Relaxed point defects in Ag2Ga2Te3S (C2)

Each is one defect in a periodic cell, named by the atoms that it adds and removes. Nearby atoms may have rearranged, and its site needn't be the most stable one. Unless it was free, the lattice is the bulk crystal's, which may come from another functional.

One S vacancy (Ag16Ga16S7Te24), relaxed in r2SCAN+rVV10:
63
Lattice="0 -12.5235 0 -10.2215 6.2618 -5.4396 5.4723 -18.7853 -10.8938" pbc="T T T"
Te -4.694 -20.776 -16.243
Te -2.162 -23.69 -14.947
Te -2.303 -17.365 -14.874
Ga -4.411 -22.501 -14.224
Ga -4.308 -15.796 -14.236
S 0.364 -26.572 -13.581
S 0.344 -20.268 -13.57
Ga -1.591 -19.08 -13.003
Ga -1.482 -12.767 -12.992
Te -3.594 -20.682 -12.385
Ag -5.58 -11.697 -12.373
Te -3.709 -14.027 -12.341
Ag -5.622 -18.879 -11.82
Ag 0.889 -15.742 -11.753
Ag 0.984 -21.846 -11.649
Te 5.298 -20.593 -10.887
Te -1.106 -17.545 -10.91
Te -7.311 -14.331 -10.893
Te -0.907 -11.284 -10.871
Ag -2.997 -15.584 -10.131
Ag 3.609 -25.141 -9.961
Ag -2.902 -9.48 -10.028
Te -5.032 -11.202 -9.582
Te -4.992 -4.907 -9.504
Te 1.696 -20.289 -9.439
Ag 3.567 -17.959 -9.407
Te 1.581 -14.42 -9.396
Ga -0.531 -19.029 -8.789
Ga -0.422 -12.819 -8.778
Ga -7.004 -9.65 -8.831
Ga -7.012 -3.386 -8.81
S 4.104 -23.366 -8.17
S -2.357 -14.006 -8.211
S -2.377 -7.787 -8.2
S -8.849 -4.635 -8.152
Ga 2.398 -16.24 -7.556
Ga -4.238 -12.791 -7.596
Ga -4.248 -6.54 -7.592
Ga 2.295 -22.058 -7.545
Te 0.29 -11.104 -6.906
Te -6.259 -8.062 -6.89
Te -6.254 -1.771 -6.868
Te 0.148 -17.428 -6.833
Ag -1.919 -15.652 -6.34
Ag -1.845 -9.436 -6.343
Ag -8.366 -6.369 -6.306
Ag -8.315 -0.009 -6.304
Te 2.681 -14.514 -5.537
Te -3.743 -11.304 -5.443
Te -3.743 -5.072 -5.443
Ag 0.83 -12.533 -4.583
Ag 0.881 -6.369 -4.58
Ag -5.641 -9.436 -4.543
Ag -5.567 -3.129 -4.547
Te -1.231 -14.295 -4.018
Te -1.226 -8.062 -3.996
Ga -3.237 -6.54 -3.295
Ga -3.248 -0.268 -3.29
S 1.364 -17.158 -2.735
Ga -0.481 -9.65 -2.055
Ga -0.474 -3.386 -2.077
Te -2.493 -4.907 -1.382
Te -2.453 1.321 -1.304

One Ga vacancy (Ag16Ga15S8Te24, net moment 0.8 μB), relaxed in r2SCAN+rVV10:
63
Lattice="0 -12.5235 0 -10.2215 6.2618 -5.4396 5.4723 -18.7853 -10.8938" pbc="T T T"
Te -4.741 -20.67 -16.298
Te -2.243 -17.508 -14.964
Te -2.631 -23.126 -14.513
Ga -4.168 -15.891 -14.247
S 0.281 -26.367 -13.624
S -6.053 -17.138 -13.628
S -6.104 -10.716 -13.625
Ga -1.556 -25.062 -12.955
Ga -1.476 -19.177 -13.041
Te -3.375 -20.985 -12.709
Te -3.491 -14.226 -12.329
Ag -5.561 -19.031 -11.968
Ag -5.674 -12.523 -12.007
Ag 0.988 -21.948 -11.867
Ag 0.841 -15.677 -11.927
Te -1.044 -17.615 -10.966
Te 5.436 -20.589 -10.854
Te -0.931 -11.214 -10.792
Ag -2.945 -9.383 -10.112
Ag -2.926 -15.699 -10.025
Ag 3.561 -25.153 -9.942
Ag 3.498 -18.714 -9.811
Te -4.988 -11.197 -9.554
Te -4.988 -4.982 -9.59
Te 1.501 -20.586 -9.487
Te 1.459 -14.38 -9.49
Ga -0.528 -19.069 -8.824
Ga -0.476 -12.819 -8.761
Ga -6.938 -9.639 -8.809
Ga -6.949 -3.378 -8.85
S -2.389 -14.004 -8.2
S -8.824 -10.845 -8.179
S -2.423 -7.769 -8.245
S -8.855 -4.513 -8.138
Ga 2.263 -22.197 -7.551
Ga 2.21 -16.056 -7.564
Ga -4.244 -12.749 -7.578
Ga -4.266 -6.515 -7.584
Te 0.124 -17.466 -6.865
Te -6.213 -1.797 -6.895
Te 0.272 -11.208 -6.822
Te -6.215 -8.075 -6.812
Ag -8.399 -6.438 -6.674
Ag -1.822 -9.45 -6.456
Ag -8.406 -0.142 -6.472
Ag -1.898 -15.662 -6.371
Te 2.731 -20.648 -5.478
Te 2.729 -14.441 -5.486
Te -3.743 -11.251 -5.469
Te -3.807 -4.986 -5.477
Ag 0.794 -6.298 -4.512
Ag -5.78 -3.29 -4.541
Ag 0.914 -12.56 -4.435
Ag -5.654 -9.45 -4.377
Te -1.298 -8.05 -4.093
Te -1.203 -14.298 -4.043
Ga -3.254 -6.484 -3.38
Ga -3.197 -0.219 -3.368
S -5.035 -1.52 -2.81
Ga -0.537 -9.539 -2.059
Ga -0.448 -3.344 -2.078
Te -2.423 -4.939 -1.409
Te -2.506 1.359 -1.403

One interstitial H atom (Ag12Ga12HS6Te18, charge +1), loosely relaxed in r2SCAN+rVV10:
49
Lattice="-3.7427 9.3926 -5.4433 3.7427 9.3926 5.4433 5.4723 0 -10.8939" pbc="T T T"
Te 2.948 7.655 -12.285
Te 2.984 13.944 -12.269
Ag 0.87 9.377 -11.787
Te 5.462 4.448 -10.907
Te 5.473 10.691 -10.891
Ag 3.575 6.304 -9.952
Ag 3.569 12.514 -9.962
Te 1.497 10.778 -9.487
Ga 6.117 3.029 -8.834
Ga 5.992 9.195 -8.806
Ga 5.986 15.413 -8.753
S 4.127 7.985 -8.172
S 4.089 14.221 -8.184
S 4.106 1.845 -8.055
Ga 2.243 9.168 -7.551
Ga 2.058 3.029 -7.459
Ga 2.225 15.389 -7.485
Te 6.68 10.847 -6.874
Te 0.269 7.629 -6.829
Te 0.199 13.894 -6.82
Ag 4.681 6.333 -6.374
Ag -1.736 9.455 -6.426
Ag 4.593 12.577 -6.349
Te 2.753 10.677 -5.462
Te 2.779 4.461 -5.42
Te 2.72 16.934 -5.435
Ag 7.132 8.818 -5.188
Ag 0.841 6.26 -4.47
Ag 0.854 12.486 -4.527
Te -1.231 10.761 -4.037
Te 5.249 13.943 -4.04
Te 5.13 7.585 -3.942
H 7.483 10.657 -3.778
Ga 3.255 2.926 -3.343
Ga 3.199 9.232 -3.335
Ga 3.239 15.459 -3.338
S 1.39 14.193 -2.758
S 1.381 1.706 -2.748
S 1.346 7.997 -2.716
Ga -0.464 2.909 -2.091
Ga -0.523 9.183 -2.069
Ga -0.457 15.415 -2.115
Te 3.923 10.777 -1.357
Ag 1.903 6.299 -0.946
Ag 1.875 12.567 -0.904
Te 0.202 16.859 -0.037
Ag 4.566 9.375 0.954
Te 2.501 7.639 1.422
Te 2.52 13.904 1.436

One interstitial H atom (Ag12Ga12HS6Te18, charge -1), loosely relaxed in r2SCAN+rVV10:
49
Lattice="-3.7427 9.3926 -5.4433 3.7427 9.3926 5.4433 5.4723 0 -10.8939" pbc="T T T"
Te 2.967 7.661 -12.299
Ag 0.9 9.4 -11.673
Te 5.475 10.643 -10.886
Ag 3.584 12.556 -10.074
Ag 3.694 6.341 -9.965
Te 1.516 10.841 -9.411
Ga 5.985 2.903 -8.758
Ga 5.966 9.171 -8.759
Ga 5.996 15.415 -8.772
S 4.234 1.57 -8.163
S 4.092 14.228 -8.216
S 4.131 7.938 -8.071
Ga 2.251 9.192 -7.541
Ga 2.233 15.457 -7.544
Te 6.601 4.618 -6.872
Te 6.717 10.829 -6.893
Te 0.229 13.945 -6.858
Te 0.241 7.681 -6.831
Ag -1.808 9.449 -6.305
Ag 4.635 12.627 -6.347
Ag 4.318 6.191 -6.117
Te 2.622 4.112 -5.616
Te 2.755 10.652 -5.428
Te 2.724 16.936 -5.419
Ag 1.16 6.188 -4.638
Ag 7.497 9.324 -4.629
Ag 0.906 12.541 -4.58
H 5.456 10.771 -4.263
Te -1.141 4.607 -4.003
Te 5.262 7.69 -3.996
Te -1.18 10.829 -3.989
Te 5.277 14.054 -4.044
Ga 3.216 3.014 -3.397
Ga 3.194 9.165 -3.268
Ga 3.215 15.459 -3.303
Ga 5.766 11.676 -3.009
S 1.333 7.891 -2.751
S 1.408 1.708 -2.681
S 1.36 14.194 -2.717
Ga -0.473 2.919 -2.125
Ga -0.49 9.156 -2.104
Ga -0.521 15.407 -2.108
Te 3.923 10.802 -1.378
Ag 1.882 6.282 -0.889
Ag 1.869 12.581 -0.822
Te 0.011 4.381 0.016
Te 0.105 16.873 -0.028
Ag 4.603 9.434 0.951
Te 2.522 7.678 1.431

One interstitial H atom (Ag12Ga12HS6Te18, atomic moments summing to 0.7 μB), loosely relaxed in r2SCAN+rVV10:
49
Lattice="-3.7427 9.3926 -5.4433 3.7427 9.3926 5.4433 5.4723 0 -10.8939" pbc="T T T"
Te 3 7.638 -12.284
Te 2.921 13.97 -12.322
Ag 0.95 9.364 -11.671
Te 5.467 4.385 -10.893
Te 5.41 17.038 -10.872
Ag 3.59 12.54 -10.047
Ag 3.664 6.303 -9.924
Te 1.526 10.826 -9.416
Ga 6.051 2.906 -8.807
Ga 5.954 9.163 -8.806
Ga 5.986 15.481 -8.808
S 4.117 14.242 -8.236
S 4.305 1.619 -8.089
S 4.111 7.958 -8.082
Ga 2.239 9.217 -7.505
Ga 2.253 15.422 -7.525
Te 6.714 10.843 -6.953
Te 0.237 7.666 -6.813
Te 0.258 13.903 -6.833
Ag -1.84 9.406 -6.355
Ag 4.625 12.603 -6.394
Ag 4.411 6.138 -6.272
Te 2.648 4.144 -5.626
Te 2.788 10.669 -5.391
Te 2.736 16.939 -5.429
Ag 1.15 6.176 -4.615
Ag 7.145 9.445 -4.552
Ag 0.921 12.567 -4.489
H 5.579 10.668 -4.132
Te 5.251 14.009 -4.078
Te 5.185 7.577 -4.022
Te -1.142 10.802 -4.042
Ga 3.23 3.009 -3.401
Ga 3.188 9.137 -3.263
Ga 3.218 15.47 -3.303
Ga 5.842 11.737 -2.898
S 1.405 1.721 -2.703
S 1.344 7.871 -2.731
S 1.353 14.262 -2.661
Ga -0.474 2.951 -2.163
Ga -0.487 9.152 -2.121
Ga -0.54 15.488 -2.077
Te 3.929 10.784 -1.384
Ag 1.903 6.223 -0.9
Ag 1.874 12.561 -0.855
Te 0.003 10.652 -0.022
Ag 4.596 9.421 0.954
Te 2.513 7.672 1.399
Te 2.583 14.025 1.381
